Relaxed structures from a DFT study of gaseous MoOBr; name: bromooxomolybdenum

They can include metastable forms and fragments. An ion may have rearranged or come apart. Learned potentials proposed many of the starting structures.

The neutral form of MoOBr (1 Br, 1 Mo and 1 O atoms, quartet), relaxed in ωB97X-D3(BJ):
3
pbc="F F F"
Mo 0.051 0.389 0.42
O -1.555 0.239 0.813
Br 1.504 -0.628 -1.233

The cation of MoOBr (1 Br, 1 Mo and 1 O atoms, charge +1, triplet), relaxed in ωB97X-D3(BJ):
3
pbc="F F F"
Mo 0.14 0.45 0.525
O -1.44 0.181 0.666
Br 1.3 -0.632 -1.191

The anion of MoOBr (1 Br, 1 Mo and 1 O atoms, charge -1, triplet), relaxed in ωB97X-D3(BJ):
3
pbc="F F F"
Mo 0.139 0.392 0.423
O -1.448 0.432 0.985
Br 1.309 -0.824 -1.407
